Relaxed structures from a DFT study of (benzene)(1,3-cyclohexadiene)ruthenium adsorbed on bare RuO2(110)

They can include metastable forms and reference structures, such as a clean host or a free molecule. Learned potentials proposed many of the starting structures, and made any amorphous part.

A slab (C12H14O72Ru37, net moment 7.3 μB), relaxed in vdW-DF2 with the first 36 atoms held:
135
Lattice="11.6063 0 0 -4.2956 10.7821 0 0 0 30.942" pbc="T T F"
O 0 0 5.157
O 8.956 1.797 5.157
O 6.306 3.593 5.157
O 3.655 5.391 5.157
O 1.006 7.188 5.157
O -1.644 8.985 5.157
O 2.441 0.748 6.425
Ru 4.477 0.898 6.425
Ru 10.28 0.898 6.425
O 6.514 1.049 6.425
O -0.208 2.545 6.425
Ru 1.828 2.695 6.425
Ru 7.63 2.695 6.425
O 3.865 2.846 6.425
O 8.747 4.342 6.425
Ru -0.822 4.493 6.425
Ru 4.981 4.493 6.425
O 1.214 4.642 6.425
O 6.097 6.139 6.425
Ru 2.331 6.29 6.425
Ru 8.134 6.29 6.425
O -1.436 6.44 6.425
O 3.447 7.936 6.425
Ru -0.32 8.086 6.425
Ru 5.483 8.086 6.425
O 7.519 8.237 6.425
O 0.797 9.732 6.425
Ru -2.969 9.883 6.425
Ru 2.833 9.883 6.425
O 4.869 10.034 6.425
O 0 0 7.691
O 8.956 1.797 7.691
O 6.306 3.593 7.691
O 3.655 5.391 7.691
O 1.006 7.188 7.691
O -1.644 8.985 7.691
O 4.477 0.895 8.366
O 1.828 2.699 8.367
O -0.821 4.495 8.368
O 8.136 6.292 8.368
O 5.481 8.084 8.369
O 2.832 9.88 8.369
Ru 3.152 1.797 9.617
Ru 0.503 3.597 9.621
Ru -2.146 5.392 9.622
Ru 6.809 7.188 9.621
Ru 4.156 8.983 9.623
Ru 1.509 10.779 9.62
Ru 11.604 0.002 9.698
O 2.031 0.147 9.673
O 6.925 1.649 9.671
Ru 8.958 1.796 9.699
O -0.617 1.945 9.671
O 4.273 3.447 9.67
Ru 6.308 3.592 9.694
O 8.342 3.739 9.672
O 1.62 5.248 9.683
Ru 3.654 5.392 9.692
O 5.691 5.536 9.672
O -1.025 7.041 9.684
Ru 1.005 7.188 9.725
O 3.035 7.335 9.685
O 7.926 8.84 9.673
Ru -1.645 8.984 9.694
O 0.39 9.128 9.685
O 5.275 10.636 9.671
O 4.476 0.896 10.875
O 1.83 2.702 10.886
O -0.819 4.498 10.887
O 8.139 6.294 10.888
O 5.479 8.082 10.887
O 2.831 9.878 10.89
O 11.593 0.008 11.678
O 8.962 1.794 11.685
O 6.315 3.588 11.67
O 3.67 5.376 11.682
O 1.005 7.186 11.731
O -1.667 8.994 11.685
Ru 4.475 0.887 12.793
Ru 1.827 2.698 12.809
Ru -0.823 4.493 12.808
Ru 8.138 6.291 12.81
Ru 5.482 8.083 12.809
Ru 2.834 9.878 12.816
O 2.451 0.776 12.982
Ru 10.278 0.898 13.034
O 6.5 1.021 12.961
O -0.191 2.573 12.984
Ru 7.637 2.695 13.009
O 3.852 2.811 12.985
O 8.766 4.367 12.972
Ru 5.009 4.473 13.038
O 1.209 4.634 12.983
O 6.122 6.16 12.981
Ru 2.387 6.25 12.981
O -1.441 6.434 12.984
O 3.458 7.938 12.978
Ru -0.377 8.129 12.983
O 7.495 8.214 12.984
O 0.798 9.74 12.959
Ru -3 9.9 13.043
O 4.852 10.003 12.986
O -0.002 0.005 14.192
O 8.948 1.79 14.163
O 6.311 3.59 14.185
O 3.71 5.342 14.153
O -1.701 9.024 14.165
O 1.026 7.231 14.46
H 5.218 1.589 15.177
C 1.139 7.398 15.741
H 3.177 6.81 15.881
H 7.553 1.366 15.957
H -0.731 8.46 15.954
C 5.404 1.302 16.201
H 2.04 5.58 16.292
C 2.257 6.644 16.439
C 0.174 8.162 16.468
H 2.746 9.243 16.527
H 3.304 1.094 16.729
C 6.736 1.217 16.654
C 4.322 1.059 17.097
Ru 1.464 9.933 17.24
C 2.456 6.961 17.948
C 0.272 8.272 17.898
C 7.007 0.885 18.017
H 3.505 7.204 18.132
H 8.027 0.799 18.363
C 4.579 0.83 18.469
H 2.244 6.056 18.534
C 1.564 8.074 18.474
H -0.6 8.553 18.476
C 5.92 0.698 18.922
H 3.759 0.675 19.158
H 1.659 8.261 19.541
H 6.12 0.467 19.96
